Relaxed structures from a DFT study of HCl adsorbed on bare Rh(111)

They can include metastable forms and reference structures, such as a clean host or a free molecule. Learned potentials proposed many of the starting structures, and made any amorphous part.

A slab (ClHRh64), relaxed in r2SCAN+rVV10 with the first 32 atoms held:
66
Lattice="10.7142 0 0 -5.3571 9.2788 0 0 0 23" pbc="T T F"
Rh 0 1.546 5
Rh 2.679 1.546 5
Rh 5.357 1.546 5
Rh 8.036 1.546 5
Rh -1.339 3.866 5
Rh 1.339 3.866 5
Rh 4.018 3.866 5
Rh 6.696 3.866 5
Rh -2.679 6.186 5
Rh 0 6.186 5
Rh 2.679 6.186 5
Rh 5.357 6.186 5
Rh -4.018 8.506 5
Rh -1.339 8.506 5
Rh 1.339 8.506 5
Rh 4.018 8.506 5
Rh 1.339 0.773 7.187
Rh 4.018 0.773 7.187
Rh 6.696 0.773 7.187
Rh 9.375 0.773 7.187
Rh 0 3.093 7.187
Rh 2.679 3.093 7.187
Rh 5.357 3.093 7.187
Rh 8.036 3.093 7.187
Rh -1.339 5.413 7.187
Rh 1.339 5.413 7.187
Rh 4.018 5.413 7.187
Rh 6.696 5.413 7.187
Rh -2.679 7.732 7.187
Rh 0 7.732 7.187
Rh 2.679 7.732 7.187
Rh 5.357 7.732 7.187
Rh 8.027 0 9.33
Rh -1.341 2.33 9.336
Rh 1.334 2.324 9.341
Rh 4.012 2.321 9.334
Rh 6.692 2.323 9.332
Rh 2.673 4.64 9.332
Rh 5.354 4.641 9.333
Rh -2.68 4.651 9.348
Rh -4.013 6.953 9.347
Rh -1.342 6.96 9.326
Rh 1.327 6.953 9.347
Rh 4.014 6.959 9.336
Rh -5.351 9.277 9.325
Rh -2.672 9.278 9.348
Rh -0.014 9.276 9.348
Rh -0.002 4.648 9.353
Rh -0.009 1.518 11.508
Rh 8.016 1.542 11.485
Rh 2.682 1.555 11.492
Rh 5.351 1.56 11.486
Rh -1.376 3.853 11.505
Rh 1.369 3.875 11.515
Rh 4.013 3.868 11.487
Rh 6.677 3.861 11.486
Rh -2.705 6.187 11.535
Rh 0.011 6.194 11.542
Rh 2.683 6.186 11.488
Rh 5.339 6.184 11.488
Rh -4.056 8.526 11.477
Rh -1.35 8.528 11.538
Rh 1.361 8.523 11.475
Rh 4.008 8.508 11.481
H -0.017 3.092 12.466
Cl -1.341 6.958 13.394

A slab (ClHRh64), relaxed in r2SCAN+rVV10 with the first 32 atoms held:
66
Lattice="10.7142 0 0 -5.3571 9.2788 0 0 0 23" pbc="T T F"
Rh 0 1.546 5
Rh 2.679 1.546 5
Rh 5.357 1.546 5
Rh 8.036 1.546 5
Rh -1.339 3.866 5
Rh 1.339 3.866 5
Rh 4.018 3.866 5
Rh 6.696 3.866 5
Rh -2.679 6.186 5
Rh 0 6.186 5
Rh 2.679 6.186 5
Rh 5.357 6.186 5
Rh -4.018 8.506 5
Rh -1.339 8.506 5
Rh 1.339 8.506 5
Rh 4.018 8.506 5
Rh 1.339 0.773 7.187
Rh 4.018 0.773 7.187
Rh 6.696 0.773 7.187
Rh 9.375 0.773 7.187
Rh 0 3.093 7.187
Rh 2.679 3.093 7.187
Rh 5.357 3.093 7.187
Rh 8.036 3.093 7.187
Rh -1.339 5.413 7.187
Rh 1.339 5.413 7.187
Rh 4.018 5.413 7.187
Rh 6.696 5.413 7.187
Rh -2.679 7.732 7.187
Rh 0 7.732 7.187
Rh 2.679 7.732 7.187
Rh 5.357 7.732 7.187
Rh -0.002 0.002 9.335
Rh 8.029 0.003 9.333
Rh 1.337 2.32 9.334
Rh 4.013 2.32 9.334
Rh 6.691 2.321 9.333
Rh 9.37 2.322 9.336
Rh -0.006 4.645 9.335
Rh 2.674 4.642 9.336
Rh 5.352 4.643 9.337
Rh 8.032 4.644 9.334
Rh -4.02 6.963 9.335
Rh 1.332 6.963 9.334
Rh 4.013 6.961 9.336
Rh 2.68 -0.001 9.353
Rh 5.349 0 9.35
Rh -1.344 6.97 9.354
Rh -0.011 1.552 11.49
Rh 2.663 1.567 11.486
Rh 5.357 1.565 11.483
Rh 8.029 1.551 11.492
Rh -1.347 3.869 11.49
Rh 1.331 3.87 11.488
Rh 4.01 3.871 11.491
Rh 6.688 3.869 11.491
Rh -2.696 6.177 11.484
Rh 0.002 6.175 11.486
Rh 2.672 6.19 11.491
Rh 5.347 6.189 11.491
Rh -4.046 8.508 11.487
Rh 1.351 8.509 11.484
Rh 4.009 8.511 11.489
Rh -1.35 8.506 11.567
Cl -1.288 8.557 14.085
H -0.12 9.114 14.134

A slab (ClHRh64), relaxed in r2SCAN+rVV10 with the first 32 atoms held:
66
Lattice="10.7142 0 0 -5.3571 9.2788 0 0 0 23" pbc="T T F"
Rh 0 1.546 5
Rh 2.679 1.546 5
Rh 5.357 1.546 5
Rh 8.036 1.546 5
Rh -1.339 3.866 5
Rh 1.339 3.866 5
Rh 4.018 3.866 5
Rh 6.696 3.866 5
Rh -2.679 6.186 5
Rh 0 6.186 5
Rh 2.679 6.186 5
Rh 5.357 6.186 5
Rh -4.018 8.506 5
Rh -1.339 8.506 5
Rh 1.339 8.506 5
Rh 4.018 8.506 5
Rh 1.339 0.773 7.187
Rh 4.018 0.773 7.187
Rh 6.696 0.773 7.187
Rh 9.375 0.773 7.187
Rh 0 3.093 7.187
Rh 2.679 3.093 7.187
Rh 5.357 3.093 7.187
Rh 8.036 3.093 7.187
Rh -1.339 5.413 7.187
Rh 1.339 5.413 7.187
Rh 4.018 5.413 7.187
Rh 6.696 5.413 7.187
Rh -2.679 7.732 7.187
Rh 0 7.732 7.187
Rh 2.679 7.732 7.187
Rh 5.357 7.732 7.187
Rh -0.001 0.001 9.33
Rh 1.335 2.322 9.331
Rh 4.017 2.321 9.331
Rh 6.691 2.32 9.336
Rh 9.371 2.319 9.323
Rh -2.679 4.645 9.342
Rh 2.672 4.644 9.335
Rh 5.357 4.64 9.334
Rh -1.343 6.963 9.343
Rh 1.331 6.963 9.335
Rh 4.012 6.959 9.335
Rh 6.695 6.958 9.328
Rh -0.004 9.276 9.336
Rh -0.006 4.664 9.374
Rh -2.662 9.269 9.361
Rh 2.663 9.269 9.361
Rh -0.004 1.546 11.482
Rh 2.663 1.56 11.487
Rh 5.346 1.589 11.484
Rh 8.038 1.552 11.481
Rh -1.346 3.822 11.508
Rh 1.351 3.85 11.493
Rh 4.011 3.868 11.487
Rh 6.678 3.861 11.492
Rh -2.745 6.187 11.515
Rh 2.705 6.168 11.486
Rh 5.347 6.188 11.486
Rh -4.034 8.51 11.487
Rh -1.387 8.547 11.536
Rh 1.381 8.537 11.518
Rh 4.029 8.509 11.486
Rh 0.023 6.16 11.559
H -1.413 5.345 12.452
Cl 0.031 7.85 13.363

A slab (ClHRh64), relaxed in r2SCAN+rVV10 with the first 32 atoms held:
66
Lattice="10.7142 0 0 -5.3571 9.2788 0 0 0 23" pbc="T T F"
Rh 0 1.546 5
Rh 2.679 1.546 5
Rh 5.357 1.546 5
Rh 8.036 1.546 5
Rh -1.339 3.866 5
Rh 1.339 3.866 5
Rh 4.018 3.866 5
Rh 6.696 3.866 5
Rh -2.679 6.186 5
Rh 0 6.186 5
Rh 2.679 6.186 5
Rh 5.357 6.186 5
Rh -4.018 8.506 5
Rh -1.339 8.506 5
Rh 1.339 8.506 5
Rh 4.018 8.506 5
Rh 1.339 0.773 7.187
Rh 4.018 0.773 7.187
Rh 6.696 0.773 7.187
Rh 9.375 0.773 7.187
Rh 0 3.093 7.187
Rh 2.679 3.093 7.187
Rh 5.357 3.093 7.187
Rh 8.036 3.093 7.187
Rh -1.339 5.413 7.187
Rh 1.339 5.413 7.187
Rh 4.018 5.413 7.187
Rh 6.696 5.413 7.187
Rh -2.679 7.732 7.187
Rh 0 7.732 7.187
Rh 2.679 7.732 7.187
Rh 5.357 7.732 7.187
Rh 2.671 0.004 9.329
Rh 5.353 0.011 9.329
Rh 8.033 0.003 9.332
Rh 10.71 0.004 9.334
Rh 1.334 2.322 9.334
Rh 9.369 2.323 9.338
Rh -0.004 4.64 9.332
Rh 2.683 4.634 9.346
Rh 5.354 4.641 9.326
Rh -1.35 6.957 9.329
Rh 1.346 6.955 9.327
Rh 4.025 6.958 9.346
Rh 4.016 2.333 9.351
Rh 6.698 2.333 9.354
Rh 8.025 4.631 9.354
Rh 6.684 6.954 9.351
Rh 0.007 1.543 11.492
Rh 2.665 1.543 11.486
Rh 5.341 1.51 11.482
Rh 8.042 1.515 11.512
Rh -1.309 3.877 11.512
Rh 1.322 3.866 11.485
Rh 3.989 3.86 11.533
Rh -2.655 6.218 11.482
Rh -0.008 6.194 11.48
Rh 2.636 6.21 11.48
Rh 5.348 6.215 11.533
Rh -4.022 8.519 11.486
Rh -1.346 8.51 11.479
Rh 1.328 8.509 11.48
Rh 4.009 8.521 11.485
Rh 6.676 3.878 11.578
H 8.053 3.083 12.478
Cl 5.265 4.695 13.411

A slab (ClHRh64), relaxed in r2SCAN+rVV10 with the first 32 atoms held:
66
Lattice="10.7142 0 0 -5.3571 9.2788 0 0 0 23" pbc="T T F"
Rh 0 1.546 5
Rh 2.679 1.546 5
Rh 5.357 1.546 5
Rh 8.036 1.546 5
Rh -1.339 3.866 5
Rh 1.339 3.866 5
Rh 4.018 3.866 5
Rh 6.696 3.866 5
Rh -2.679 6.186 5
Rh 0 6.186 5
Rh 2.679 6.186 5
Rh 5.357 6.186 5
Rh -4.018 8.506 5
Rh -1.339 8.506 5
Rh 1.339 8.506 5
Rh 4.018 8.506 5
Rh 1.339 0.773 7.187
Rh 4.018 0.773 7.187
Rh 6.696 0.773 7.187
Rh 9.375 0.773 7.187
Rh 0 3.093 7.187
Rh 2.679 3.093 7.187
Rh 5.357 3.093 7.187
Rh 8.036 3.093 7.187
Rh -1.339 5.413 7.187
Rh 1.339 5.413 7.187
Rh 4.018 5.413 7.187
Rh 6.696 5.413 7.187
Rh -2.679 7.732 7.187
Rh 0 7.732 7.187
Rh 2.679 7.732 7.187
Rh 5.357 7.732 7.187
Rh 2.676 0 9.335
Rh 5.353 0 9.336
Rh 8.03 0.001 9.335
Rh 10.71 0.002 9.336
Rh 1.333 2.325 9.335
Rh 4.014 2.323 9.336
Rh 6.692 2.323 9.336
Rh 9.372 2.322 9.33
Rh -2.68 4.643 9.337
Rh -0.005 4.646 9.349
Rh 2.672 4.643 9.336
Rh 5.353 4.641 9.336
Rh 4.011 6.962 9.336
Rh 6.692 6.963 9.331
Rh -1.341 6.959 9.35
Rh 1.326 6.957 9.356
Rh -0.008 1.551 11.489
Rh 2.67 1.551 11.487
Rh 5.35 1.553 11.49
Rh 8.029 1.552 11.489
Rh -1.358 3.858 11.487
Rh 1.342 3.856 11.486
Rh 4.013 3.869 11.491
Rh 6.687 3.869 11.494
Rh -2.706 6.185 11.491
Rh 2.69 6.191 11.488
Rh 5.351 6.19 11.488
Rh -4.026 8.51 11.489
Rh -1.353 8.528 11.487
Rh 1.341 8.523 11.485
Rh 4.014 8.512 11.49
Rh 0.007 6.195 11.558
H -1.381 5.438 13.617
Cl -0.298 6.046 14.084

A slab (ClHRh64), relaxed in r2SCAN+rVV10 with the first 32 atoms held:
66
Lattice="10.7142 0 0 -5.3571 9.2788 0 0 0 23" pbc="T T F"
Rh 0 1.546 5
Rh 2.679 1.546 5
Rh 5.357 1.546 5
Rh 8.036 1.546 5
Rh -1.339 3.866 5
Rh 1.339 3.866 5
Rh 4.018 3.866 5
Rh 6.696 3.866 5
Rh -2.679 6.186 5
Rh 0 6.186 5
Rh 2.679 6.186 5
Rh 5.357 6.186 5
Rh -4.018 8.506 5
Rh -1.339 8.506 5
Rh 1.339 8.506 5
Rh 4.018 8.506 5
Rh 1.339 0.773 7.187
Rh 4.018 0.773 7.187
Rh 6.696 0.773 7.187
Rh 9.375 0.773 7.187
Rh 0 3.093 7.187
Rh 2.679 3.093 7.187
Rh 5.357 3.093 7.187
Rh 8.036 3.093 7.187
Rh -1.339 5.413 7.187
Rh 1.339 5.413 7.187
Rh 4.018 5.413 7.187
Rh 6.696 5.413 7.187
Rh -2.679 7.732 7.187
Rh 0 7.732 7.187
Rh 2.679 7.732 7.187
Rh 5.357 7.732 7.187
Rh 2.675 0.008 9.334
Rh 8.031 0.005 9.333
Rh 10.71 0.002 9.334
Rh 1.338 2.322 9.334
Rh 4.016 2.325 9.336
Rh 6.689 2.324 9.331
Rh 9.368 2.321 9.333
Rh -0.002 4.642 9.328
Rh 5.352 4.638 9.336
Rh -1.343 6.961 9.329
Rh 1.336 6.959 9.328
Rh 4.015 6.959 9.335
Rh 6.687 6.958 9.335
Rh 5.353 0.021 9.365
Rh 2.693 4.631 9.37
Rh 8.015 4.633 9.365
Rh 2.639 1.523 11.483
Rh 5.355 1.503 11.523
Rh 8.062 1.531 11.484
Rh -0.008 1.552 11.488
Rh -1.335 3.871 11.485
Rh 1.29 3.863 11.521
Rh 6.733 3.889 11.523
Rh -2.683 6.199 11.486
Rh -0.024 6.199 11.482
Rh 2.656 6.23 11.521
Rh 5.357 6.232 11.484
Rh -4.022 8.508 11.486
Rh -1.353 8.503 11.486
Rh 1.337 8.499 11.485
Rh 4.008 8.51 11.488
Rh 3.988 3.883 11.567
H 2.628 4.669 12.49
Cl 5.409 3.063 13.365

A slab (ClHRh64), relaxed in rev-vdW-DF2 with the first 32 atoms held:
66
Lattice="10.7806 0 0 -5.3903 9.3363 0 0 0 23.1426" pbc="T T F"
Rh 0 1.556 5.031
Rh 2.696 1.556 5.031
Rh 5.39 1.556 5.031
Rh 8.086 1.556 5.031
Rh -1.347 3.89 5.031
Rh 1.347 3.89 5.031
Rh 4.043 3.89 5.031
Rh 6.737 3.89 5.031
Rh -2.696 6.224 5.031
Rh 0 6.224 5.031
Rh 2.696 6.224 5.031
Rh 5.39 6.224 5.031
Rh -4.043 8.559 5.031
Rh -1.347 8.559 5.031
Rh 1.347 8.559 5.031
Rh 4.043 8.559 5.031
Rh 1.347 0.778 7.232
Rh 4.043 0.778 7.232
Rh 6.737 0.778 7.232
Rh 9.433 0.778 7.232
Rh 0 3.112 7.232
Rh 2.696 3.112 7.232
Rh 5.39 3.112 7.232
Rh 8.086 3.112 7.232
Rh -1.347 5.447 7.232
Rh 1.347 5.447 7.232
Rh 4.043 5.447 7.232
Rh 6.738 5.447 7.232
Rh -2.696 7.78 7.232
Rh 0 7.78 7.232
Rh 2.696 7.78 7.232
Rh 5.39 7.78 7.232
Rh 2.696 -0.001 9.414
Rh 5.381 0.001 9.41
Rh 8.078 0.004 9.395
Rh 10.777 0.003 9.396
Rh 1.344 2.335 9.396
Rh 4.037 2.335 9.395
Rh 6.732 2.336 9.395
Rh 9.428 2.337 9.397
Rh -0.007 4.673 9.396
Rh 2.69 4.672 9.397
Rh 5.384 4.672 9.398
Rh 8.081 4.673 9.396
Rh -1.353 7.014 9.415
Rh 1.34 7.006 9.395
Rh 4.037 7.005 9.398
Rh 6.734 7.006 9.396
Rh -0.011 1.562 11.563
Rh 2.68 1.576 11.559
Rh 5.389 1.574 11.555
Rh 8.078 1.561 11.565
Rh -1.356 3.893 11.563
Rh 1.339 3.894 11.561
Rh 4.035 3.896 11.564
Rh 6.729 3.893 11.563
Rh -2.712 6.216 11.557
Rh 0.001 6.215 11.558
Rh 2.688 6.228 11.564
Rh 5.38 6.227 11.564
Rh -4.07 8.561 11.56
Rh -1.36 8.559 11.634
Rh 1.358 8.562 11.557
Rh 4.033 8.564 11.562
Cl -1.29 8.621 14.184
H -0.136 9.235 14.214

A slab (ClHRh64), relaxed in vdW-DF2 with the first 32 atoms held:
66
Lattice="11.1738 0 0 -5.5869 9.6768 0 0 0 23.9867" pbc="T T F"
Rh 0 1.612 5.214
Rh 2.794 1.612 5.214
Rh 5.587 1.612 5.214
Rh 8.381 1.612 5.214
Rh -1.396 4.032 5.214
Rh 1.396 4.032 5.214
Rh 4.19 4.032 5.214
Rh 6.983 4.032 5.214
Rh -2.794 6.451 5.214
Rh 0 6.451 5.214
Rh 2.794 6.451 5.214
Rh 5.587 6.451 5.214
Rh -4.19 8.871 5.214
Rh -1.396 8.871 5.214
Rh 1.396 8.871 5.214
Rh 4.19 8.871 5.214
Rh 1.396 0.806 7.495
Rh 4.19 0.806 7.495
Rh 6.983 0.806 7.495
Rh 9.777 0.806 7.495
Rh 0 3.226 7.495
Rh 2.794 3.226 7.495
Rh 5.587 3.226 7.495
Rh 8.381 3.226 7.495
Rh -1.396 5.645 7.495
Rh 1.396 5.645 7.495
Rh 4.19 5.645 7.495
Rh 6.983 5.645 7.495
Rh -2.794 8.064 7.495
Rh 0 8.064 7.495
Rh 2.794 8.064 7.495
Rh 5.587 8.064 7.495
Rh 2.792 0.001 9.744
Rh 5.579 0.001 9.743
Rh 8.375 0.004 9.733
Rh 11.169 0.003 9.734
Rh 1.392 2.421 9.735
Rh 4.184 2.422 9.734
Rh 6.978 2.422 9.733
Rh 9.772 2.422 9.736
Rh -0.006 4.842 9.735
Rh 2.788 4.842 9.736
Rh 5.581 4.842 9.736
Rh 8.375 4.842 9.734
Rh -1.402 7.265 9.744
Rh 1.39 7.261 9.734
Rh 4.185 7.261 9.736
Rh 6.979 7.261 9.735
Rh -0.009 1.618 11.983
Rh 2.782 1.626 11.98
Rh 5.584 1.626 11.978
Rh 8.373 1.617 11.984
Rh -1.405 4.036 11.983
Rh 1.389 4.037 11.983
Rh 4.182 4.037 11.984
Rh 6.975 4.036 11.984
Rh -2.807 6.448 11.979
Rh -0.003 6.448 11.98
Rh 2.786 6.456 11.985
Rh 5.578 6.455 11.984
Rh -4.209 8.873 11.98
Rh -1.407 8.874 12.019
Rh 1.4 8.875 11.978
Rh 4.181 8.876 11.984
H -0.115 9.439 15.026
Cl -1.299 8.928 15.113

A slab (ClHRh64), relaxed in RPBE with the first 32 atoms held:
66
Lattice="10.8985 0 0 -5.4492 9.4384 0 0 0 23.3956" pbc="T T F"
Rh 0 1.573 5.086
Rh 2.725 1.573 5.086
Rh 5.449 1.573 5.086
Rh 8.174 1.573 5.086
Rh -1.362 3.933 5.086
Rh 1.362 3.933 5.086
Rh 4.087 3.933 5.086
Rh 6.811 3.933 5.086
Rh -2.725 6.292 5.086
Rh 0 6.292 5.086
Rh 2.725 6.292 5.086
Rh 5.449 6.292 5.086
Rh -4.087 8.652 5.086
Rh -1.362 8.652 5.086
Rh 1.362 8.652 5.086
Rh 4.087 8.652 5.086
Rh 1.362 0.786 7.311
Rh 4.087 0.786 7.311
Rh 6.811 0.786 7.311
Rh 9.536 0.786 7.311
Rh 0 3.146 7.311
Rh 2.725 3.146 7.311
Rh 5.449 3.146 7.311
Rh 8.174 3.146 7.311
Rh -1.362 5.506 7.311
Rh 1.362 5.506 7.311
Rh 4.087 5.506 7.311
Rh 6.811 5.506 7.311
Rh -2.725 7.865 7.311
Rh 0 7.865 7.311
Rh 2.725 7.865 7.311
Rh 5.449 7.865 7.311
Rh 2.718 0.004 9.497
Rh 5.443 0.004 9.499
Rh 8.168 0.004 9.497
Rh 10.892 0.004 9.498
Rh 1.356 2.363 9.498
Rh 4.08 2.363 9.497
Rh 6.806 2.363 9.497
Rh 9.53 2.363 9.498
Rh -0.006 4.723 9.498
Rh 2.718 4.723 9.498
Rh 5.443 4.723 9.497
Rh 8.168 4.723 9.498
Rh -1.369 7.082 9.497
Rh 1.356 7.082 9.497
Rh 4.081 7.082 9.498
Rh 6.805 7.082 9.497
Rh -0.009 1.578 11.686
Rh 2.716 1.578 11.686
Rh 5.441 1.578 11.687
Rh 8.165 1.578 11.686
Rh -1.371 3.938 11.686
Rh 1.354 3.938 11.686
Rh 4.079 3.937 11.686
Rh 6.803 3.937 11.686
Rh -2.733 6.297 11.686
Rh -0.008 6.297 11.686
Rh 2.716 6.298 11.686
Rh 5.441 6.297 11.686
Rh -4.095 8.657 11.686
Rh -1.371 8.657 11.687
Rh 1.354 8.657 11.687
Rh 4.078 8.657 11.686
H -0.045 9.367 14.561
Cl -0.069 9.343 15.857

A slab (ClHRh64), relaxed in rev-vdW-DF2 with the first 32 atoms held:
66
Lattice="10.7806 0 0 -5.3903 9.3363 0 0 0 23.1426" pbc="T T F"
Rh 0 1.556 5.031
Rh 2.696 1.556 5.031
Rh 5.39 1.556 5.031
Rh 8.086 1.556 5.031
Rh -1.347 3.89 5.031
Rh 1.347 3.89 5.031
Rh 4.043 3.89 5.031
Rh 6.737 3.89 5.031
Rh -2.696 6.224 5.031
Rh 0 6.224 5.031
Rh 2.696 6.224 5.031
Rh 5.39 6.224 5.031
Rh -4.043 8.559 5.031
Rh -1.347 8.559 5.031
Rh 1.347 8.559 5.031
Rh 4.043 8.559 5.031
Rh 1.347 0.778 7.232
Rh 4.043 0.778 7.232
Rh 6.737 0.778 7.232
Rh 9.433 0.778 7.232
Rh 0 3.112 7.232
Rh 2.696 3.112 7.232
Rh 5.39 3.112 7.232
Rh 8.086 3.112 7.232
Rh -1.347 5.447 7.232
Rh 1.347 5.447 7.232
Rh 4.043 5.447 7.232
Rh 6.738 5.447 7.232
Rh -2.696 7.78 7.232
Rh 0 7.78 7.232
Rh 2.696 7.78 7.232
Rh 5.39 7.78 7.232
Rh 5.385 0 9.398
Rh 10.777 0.003 9.392
Rh 1.343 2.336 9.39
Rh 4.04 2.336 9.392
Rh 6.733 2.337 9.397
Rh 9.427 2.337 9.39
Rh -0.007 4.688 9.422
Rh 2.689 4.674 9.396
Rh 5.389 4.67 9.395
Rh 8.081 4.673 9.403
Rh -1.352 7.005 9.4
Rh 1.339 7.006 9.395
Rh 4.038 7.003 9.395
Rh 6.735 7.001 9.392
Rh -2.682 9.33 9.418
Rh 2.677 9.332 9.421
Rh -0.006 1.557 11.559
Rh 2.679 1.572 11.559
Rh 5.38 1.595 11.558
Rh 8.087 1.554 11.555
Rh -1.327 3.866 11.594
Rh 1.347 3.882 11.56
Rh 4.036 3.891 11.559
Rh 6.706 3.882 11.594
Rh -2.736 6.239 11.59
Rh 0.01 6.191 11.589
Rh 2.72 6.208 11.558
Rh 5.372 6.237 11.559
Rh -4.061 8.563 11.559
Rh -1.398 8.589 11.6
Rh 1.383 8.583 11.595
Rh 4.05 8.565 11.559
H -2.684 4.653 12.551
Cl -0.012 7.795 13.419

A slab (ClHRh64), relaxed in vdW-DF2 with the first 32 atoms held:
66
Lattice="11.1738 0 0 -5.5869 9.6768 0 0 0 23.9867" pbc="T T F"
Rh 0 1.612 5.214
Rh 2.794 1.612 5.214
Rh 5.587 1.612 5.214
Rh 8.381 1.612 5.214
Rh -1.396 4.032 5.214
Rh 1.396 4.032 5.214
Rh 4.19 4.032 5.214
Rh 6.983 4.032 5.214
Rh -2.794 6.451 5.214
Rh 0 6.451 5.214
Rh 2.794 6.451 5.214
Rh 5.587 6.451 5.214
Rh -4.19 8.871 5.214
Rh -1.396 8.871 5.214
Rh 1.396 8.871 5.214
Rh 4.19 8.871 5.214
Rh 1.396 0.806 7.495
Rh 4.19 0.806 7.495
Rh 6.983 0.806 7.495
Rh 9.777 0.806 7.495
Rh 0 3.226 7.495
Rh 2.794 3.226 7.495
Rh 5.587 3.226 7.495
Rh 8.381 3.226 7.495
Rh -1.396 5.645 7.495
Rh 1.396 5.645 7.495
Rh 4.19 5.645 7.495
Rh 6.983 5.645 7.495
Rh -2.794 8.064 7.495
Rh 0 8.064 7.495
Rh 2.794 8.064 7.495
Rh 5.587 8.064 7.495
Rh 5.582 -0.001 9.738
Rh 11.17 0.003 9.729
Rh 1.392 2.421 9.725
Rh 4.188 2.421 9.728
Rh 6.978 2.424 9.735
Rh 9.771 2.422 9.725
Rh 2.787 4.844 9.733
Rh 5.586 4.84 9.731
Rh 8.375 4.844 9.74
Rh -1.401 7.261 9.74
Rh 1.387 7.262 9.733
Rh 4.185 7.259 9.731
Rh 6.982 7.256 9.728
Rh -0.008 4.865 9.769
Rh -2.773 9.666 9.764
Rh 2.769 9.669 9.767
Rh -0.006 1.613 11.976
Rh 2.775 1.633 11.977
Rh 8.385 1.612 11.972
Rh 5.576 1.659 11.974
Rh -1.368 3.999 12.023
Rh 1.397 4.021 11.98
Rh 4.185 4.033 11.978
Rh 6.941 4.022 12.022
Rh 0.014 6.405 12.008
Rh 2.822 6.433 11.972
Rh -2.843 6.472 12.013
Rh 5.567 6.465 11.976
Rh -4.212 8.872 11.979
Rh -1.462 8.91 12.025
Rh 1.447 8.903 12.018
Rh 4.2 8.878 11.977
H -2.777 4.818 12.923
Cl -0.018 8.086 13.941

A slab (ClHRh64), relaxed in RPBE with the first 32 atoms held:
66
Lattice="10.8985 0 0 -5.4492 9.4384 0 0 0 23.3956" pbc="T T F"
Rh 0 1.573 5.086
Rh 2.725 1.573 5.086
Rh 5.449 1.573 5.086
Rh 8.174 1.573 5.086
Rh -1.362 3.933 5.086
Rh 1.362 3.933 5.086
Rh 4.087 3.933 5.086
Rh 6.811 3.933 5.086
Rh -2.725 6.292 5.086
Rh 0 6.292 5.086
Rh 2.725 6.292 5.086
Rh 5.449 6.292 5.086
Rh -4.087 8.652 5.086
Rh -1.362 8.652 5.086
Rh 1.362 8.652 5.086
Rh 4.087 8.652 5.086
Rh 1.362 0.786 7.311
Rh 4.087 0.786 7.311
Rh 6.811 0.786 7.311
Rh 9.536 0.786 7.311
Rh 0 3.146 7.311
Rh 2.725 3.146 7.311
Rh 5.449 3.146 7.311
Rh 8.174 3.146 7.311
Rh -1.362 5.506 7.311
Rh 1.362 5.506 7.311
Rh 4.087 5.506 7.311
Rh 6.811 5.506 7.311
Rh -2.725 7.865 7.311
Rh 0 7.865 7.311
Rh 2.725 7.865 7.311
Rh 5.449 7.865 7.311
Rh 5.443 0.001 9.498
Rh 10.894 0.003 9.491
Rh 1.357 2.362 9.489
Rh 4.084 2.362 9.491
Rh 6.806 2.363 9.496
Rh 9.529 2.363 9.488
Rh -0.008 4.743 9.524
Rh 2.718 4.726 9.495
Rh 5.446 4.721 9.492
Rh 8.168 4.725 9.5
Rh -1.368 7.083 9.5
Rh 1.352 7.084 9.495
Rh 4.081 7.08 9.494
Rh 6.808 7.078 9.49
Rh -2.71 9.431 9.52
Rh 2.703 9.433 9.523
Rh -0.007 1.575 11.68
Rh 2.706 1.59 11.679
Rh 5.437 1.616 11.678
Rh 8.175 1.571 11.675
Rh -1.344 3.909 11.718
Rh 1.36 3.925 11.681
Rh 4.079 3.935 11.68
Rh 6.779 3.926 11.718
Rh -2.769 6.306 11.713
Rh 0.01 6.262 11.714
Rh 2.75 6.276 11.678
Rh 5.428 6.307 11.679
Rh -4.107 8.657 11.68
Rh -1.414 8.683 11.725
Rh 1.396 8.678 11.721
Rh 4.093 8.66 11.68
H 8.18 4.703 12.649
Cl -0.011 7.884 13.582
